Relaxed structures: Bi(0001) on Ta-ended Ta2N(10−11) (ε-Fe2N structure)

The metal film is strained to fit the substrate, and the learned potential PET-MAD placed it. DFT then relaxed the substrate's upper half and the film's two nearest planes, with the rest of the film rigid.

The strained film alone (48 Bi atoms), relaxed in r2SCAN+rVV10:
48
Lattice="5.2859 4.9132 0 -13.0089 14.7395 0 0 0 31.5709" pbc="T T F"
Bi 1.217 9.324 15.407
Bi -6.386 8.753 15.683
Bi -4.118 13.174 15.768
Bi -7.957 12.34 16.094
Bi -6.886 16.52 16.147
Bi 3.076 5.21 16.241
Bi -10.917 15.766 16.231
Bi -0.273 7.115 16.901
Bi -2.333 9.341 17.242
Bi -5.342 6.403 17.379
Bi -5.631 11.132 17.604
Bi 2.625 7.895 17.712
Bi -4.496 15.488 17.697
Bi -7.513 18.989 17.84
Bi 1.347 3.389 17.941
Bi -8.579 14.726 17.884
Bi -0.745 1.706 20.301
Bi -3.997 5.391 20.301
Bi 0.272 6.005 20.301
Bi -7.25 9.075 20.301
Bi -2.981 9.69 20.301
Bi -10.502 12.76 20.301
Bi -6.233 13.375 20.301
Bi -9.485 17.059 20.301
Bi -1.49 4.367 21.914
Bi 2.779 4.981 21.914
Bi -4.742 8.052 21.914
Bi -0.473 8.666 21.914
Bi -7.995 11.737 21.914
Bi -3.726 12.351 21.914
Bi -11.247 15.422 21.914
Bi -6.978 16.036 21.914
Bi 1.017 3.343 24.312
Bi -2.235 7.028 24.312
Bi 2.034 7.642 24.312
Bi -5.488 10.713 24.312
Bi -1.219 11.327 24.312
Bi -8.74 14.398 24.312
Bi -4.471 15.012 24.312
Bi -7.723 18.697 24.312
Bi -0.745 1.706 25.925
Bi -3.997 5.391 25.925
Bi 0.272 6.005 25.925
Bi -7.25 9.075 25.925
Bi -2.981 9.69 25.925
Bi -10.502 12.76 25.925
Bi -6.233 13.375 25.925
Bi -9.485 17.059 25.925

The substrate's slab alone (36 N and 72 Ta atoms), relaxed in r2SCAN+rVV10:
108
Lattice="5.2859 4.9132 0 -13.0089 14.7395 0 0 0 31.5709" pbc="T T F"
N 0.75 6.242 5.5
N -8.397 11.155 5.5
N -1.181 11.155 5.5
N -10.328 16.068 5.5
Ta -4.422 5.923 5.64
Ta 2.795 5.923 5.64
Ta -6.352 10.836 5.64
Ta -8.283 15.749 5.64
Ta 0.628 1.229 5.957
N -2.792 4.616 6.042
N 4.425 4.616 6.042
Ta -1.303 6.143 5.957
N -4.723 9.529 6.042
Ta -3.233 11.056 5.957
N -6.653 14.442 6.042
Ta -5.164 15.969 5.957
Ta 2.87 3.144 6.505
Ta -6.277 8.058 6.505
Ta 0.939 8.058 6.505
Ta -8.208 12.971 6.505
N 0.734 3.155 6.614
N -1.196 8.068 6.614
N -10.344 12.981 6.614
N -3.127 12.981 6.614
Ta -1.4 3.26 6.89
Ta -3.331 8.173 6.89
Ta -5.261 13.086 6.89
Ta -7.192 17.999 6.89
Ta 0.833 5.086 7.452
Ta -8.315 9.999 7.452
Ta -1.098 9.999 7.452
Ta -10.245 14.912 7.452
Ta -3.265 5.369 8.083
Ta 3.951 5.369 8.083
Ta -5.196 10.282 8.083
Ta -7.127 15.195 8.083
Ta 0.946 2.275 8.646
Ta -0.985 7.188 8.646
Ta -10.132 12.102 8.646
Ta -2.916 12.102 8.646
N -1.193 2.412 8.883
N -3.124 7.325 8.883
N -5.054 12.238 8.883
N -6.985 17.151 8.883
Ta -5.249 7.405 9.107
Ta 1.968 7.405 9.107
Ta -7.18 12.318 9.107
Ta -9.111 17.231 9.107
N 0.506 5.871 9.438
N -8.641 10.784 9.438
N -1.424 10.784 9.438
N -10.572 15.697 9.438
Ta -0.965 4.348 9.728
Ta -2.895 9.261 9.728
Ta -12.043 14.174 9.728
Ta -4.826 14.174 9.728
N -3.102 4.453 9.996
N 4.115 4.453 9.996
N -5.033 9.366 9.996
N -6.963 14.279 9.996
Ta 1.96 4.552 10.254
Ta -7.187 9.465 10.254
Ta 0.03 9.465 10.254
Ta -9.118 14.378 10.254
Ta -0.97 1.519 10.885
Ta -2.901 6.432 10.885
Ta -4.832 11.345 10.885
Ta -6.763 16.259 10.885
Ta 0.061 6.652 11.349
Ta -9.086 11.566 11.349
Ta -1.87 11.566 11.349
Ta -11.017 16.479 11.349
Ta -2.893 3.59 11.917
Ta -4.823 8.503 11.917
Ta -6.754 13.416 11.917
Ta -8.685 18.329 11.917
N 2.179 3.701 12.209
N -6.969 8.615 12.209
N 0.248 8.615 12.209
N -8.899 13.528 12.209
Ta 0.037 3.815 12.582
Ta -1.894 8.729 12.582
Ta -11.041 13.642 12.582
Ta -3.824 13.642 12.582
N -1.418 2.256 12.877
N -3.349 7.17 12.877
N -5.28 12.083 12.877
N -7.211 16.996 12.877
Ta -4.84 5.695 13.055
Ta 2.376 5.695 13.055
Ta -6.771 10.608 13.055
Ta -8.702 15.521 13.055
N 0.281 5.758 13.413
N -8.866 10.671 13.413
N -1.649 10.671 13.413
N -10.797 15.584 13.413
Ta 0.149 0.962 13.545
Ta -1.782 5.875 13.545
Ta -3.712 10.789 13.545
Ta -5.643 15.702 13.545
Ta 2.457 2.78 14.043
Ta -6.691 7.693 14.043
Ta 0.526 7.693 14.043
Ta -8.622 12.607 14.043
Ta -2.147 3.29 14.545
Ta -4.078 8.204 14.545
Ta -6.009 13.117 14.545
Ta -7.939 18.03 14.545

The strained film alone (48 Bi atoms), relaxed in r2SCAN+rVV10:
48
Lattice="5.2859 4.9132 0 -13.0089 14.7395 0 0 0 31.5709" pbc="T T F"
Bi 0.191 4.419 16.531
Bi 4.461 5.033 16.531
Bi -3.061 8.104 16.531
Bi 1.208 8.718 16.531
Bi -6.313 11.789 16.531
Bi -2.044 12.403 16.531
Bi -9.565 15.474 16.531
Bi -5.296 16.088 16.531
Bi -1.676 2.687 18.124
Bi 2.594 3.301 18.124
Bi -4.928 6.371 18.124
Bi -0.659 6.986 18.124
Bi -8.18 10.056 18.124
Bi -3.911 10.67 18.124
Bi -11.432 13.741 18.124
Bi -7.163 14.355 18.124
Bi 0.65 1.287 20.667
Bi -2.603 4.972 20.667
Bi 1.666 5.586 20.667
Bi -5.855 8.657 20.667
Bi -1.586 9.271 20.667
Bi -9.107 12.342 20.667
Bi -4.838 12.956 20.667
Bi -8.09 16.64 20.667
Bi -0.096 3.948 22.28
Bi 4.174 4.562 22.28
Bi -3.348 7.633 22.28
Bi 0.921 8.247 22.28
Bi -6.6 11.318 22.28
Bi -2.331 11.932 22.28
Bi -9.852 15.003 22.28
Bi -5.583 15.617 22.28
Bi -1.857 2.31 24.678
Bi 2.412 2.925 24.678
Bi -5.11 5.995 24.678
Bi -0.841 6.609 24.678
Bi -8.362 9.68 24.678
Bi -4.093 10.294 24.678
Bi -11.614 13.365 24.678
Bi -7.345 13.979 24.678
Bi 0.65 1.287 26.291
Bi -2.603 4.972 26.291
Bi 1.666 5.586 26.291
Bi -5.855 8.657 26.291
Bi -1.586 9.271 26.291
Bi -9.107 12.342 26.291
Bi -4.838 12.956 26.291
Bi -8.09 16.64 26.291
